Relaxed structures from a DFT study of a neutral Mg atom on Ga's site in clean GaN(0001)-2×2 with Ga adatoms

They can include metastable forms and reference structures, such as a clean host or a free molecule. Learned potentials proposed many of the starting structures, and made any amorphous part.

A slab (B3F9Ga62H9MgN60, net moment 1 μB), relaxed in r2SCAN+rVV10 with the first 45 atoms held:
144
Lattice="11.0051 0 0 -5.5026 9.5307 0 0 0 27.5" pbc="T T F"
F 0.544 0.077 6
F 2.546 1.078 6
F 7.915 2.021 6
F 6.047 3.254 6
F 8.049 4.255 6
F 2.412 5.198 6
F 0.545 6.431 6
F 2.546 7.432 6
F -3.091 8.375 6
B 1.834 0 6.457
B 7.337 3.177 6.457
B 1.834 6.354 6.457
H 7.337 0 6.987
H -0.917 1.588 6.987
H 4.586 1.588 6.987
H 1.834 3.177 6.987
H -0.917 4.765 6.987
H 4.585 4.765 6.987
H -3.668 6.354 6.987
H -0.917 7.942 6.987
H 4.585 7.942 6.987
N 1.834 0 7.997
N 7.337 0 7.997
N -0.917 1.588 7.997
N 4.586 1.588 7.997
N 1.834 3.177 7.997
N 7.337 3.177 7.997
N -0.917 4.765 7.997
N 4.585 4.765 7.997
N -3.668 6.354 7.997
N 1.834 6.354 7.997
N -0.917 7.942 7.997
N 4.585 7.942 7.997
Ga 3.668 0 8.635
Ga 9.171 0 8.635
Ga 0.917 1.588 8.635
Ga 6.42 1.588 8.635
Ga -1.834 3.177 8.635
Ga 3.668 3.177 8.635
Ga 0.917 4.765 8.635
Ga 6.42 4.765 8.635
Ga -1.834 6.354 8.635
Ga 3.668 6.354 8.635
Ga -4.585 7.942 8.635
Ga 0.917 7.942 8.635
N 3.68 0 10.576
N 0.913 1.594 10.579
N 6.419 1.583 10.583
N -1.831 3.18 10.576
N 3.673 3.177 10.569
N 0.913 4.763 10.575
N 6.417 4.77 10.577
N -1.835 6.356 10.573
N 3.674 6.352 10.581
N 0.914 7.948 10.577
N 6.415 7.933 10.575
N 3.665 9.528 10.568
Ga -0.918 1.59 11.245
Ga 4.585 1.587 11.225
Ga 1.833 3.178 11.244
Ga 7.337 3.179 11.211
Ga -0.915 4.762 11.222
Ga 4.589 4.765 11.226
Ga 1.832 6.355 11.209
Ga 7.333 6.353 11.225
Ga -0.914 7.945 11.226
Ga 4.587 7.943 11.222
Ga -3.668 9.53 11.228
Ga 1.833 9.528 11.228
N -3.635 9.472 13.147
N 4.584 1.59 13.177
N 10.018 1.587 13.157
N 1.869 3.236 13.157
N 7.317 3.186 13.17
N -0.918 4.765 13.169
N 4.604 4.776 13.175
N 7.339 6.334 13.172
N 1.835 6.374 13.163
N -0.899 7.93 13.175
N 4.585 7.945 13.169
N 1.815 9.522 13.179
Ga 9.166 0.014 13.786
Ga 6.418 1.59 13.792
Ga 3.658 3.193 13.783
Ga 9.165 3.163 13.781
Ga 0.932 4.766 13.78
Ga 6.422 4.767 13.818
Ga -1.833 6.35 13.791
Ga 3.667 6.358 13.786
Ga -4.571 7.945 13.78
Ga 0.919 7.938 13.818
Ga -1.847 9.515 13.778
Mg 0.917 1.587 13.863
N 9.163 0.001 15.745
N 3.669 3.189 15.748
N 9.163 3.177 15.742
N 0.92 4.771 15.739
N -1.835 6.355 15.741
N 3.667 6.354 15.738
N -4.583 7.937 15.739
N -1.834 9.519 15.745
N 6.419 1.589 15.764
N 6.423 4.771 15.809
N 0.92 7.936 15.809
N 0.915 1.588 15.996
Ga 4.565 1.588 16.341
Ga 7.356 0.012 16.378
Ga 10.034 1.589 16.412
Ga 1.851 3.222 16.402
Ga 7.357 3.165 16.379
Ga -0.914 4.762 16.375
Ga 4.56 4.777 16.382
Ga 1.854 6.32 16.392
Ga -3.648 6.388 16.392
Ga -0.943 7.932 16.381
Ga 4.588 7.945 16.376
Ga -3.651 9.486 16.402
N 4.558 1.588 18.273
N -0.916 4.755 18.26
N 4.587 7.952 18.26
N 7.346 0.014 18.395
N 10.03 1.588 18.403
N 1.867 3.225 18.408
N 7.346 3.162 18.395
N 4.571 4.784 18.372
N 1.858 6.318 18.377
N -3.644 6.39 18.378
N -0.932 7.924 18.371
N -3.635 9.483 18.408
Ga 0.914 1.588 18.545
Ga 6.429 4.792 18.677
Ga 0.927 7.916 18.676
Ga 6.382 1.588 18.918
Ga 3.69 3.21 19.076
Ga 0.887 4.769 19.141
Ga -1.821 6.318 19.132
Ga 3.681 6.39 19.133
Ga 6.39 7.939 19.142
Ga -1.812 9.498 19.075
Ga -1.807 3.198 19.156
Ga 3.696 9.509 19.154
Ga 4.407 1.588 20.798
Ga -0.916 4.782 20.803
Ga 4.586 7.926 20.803
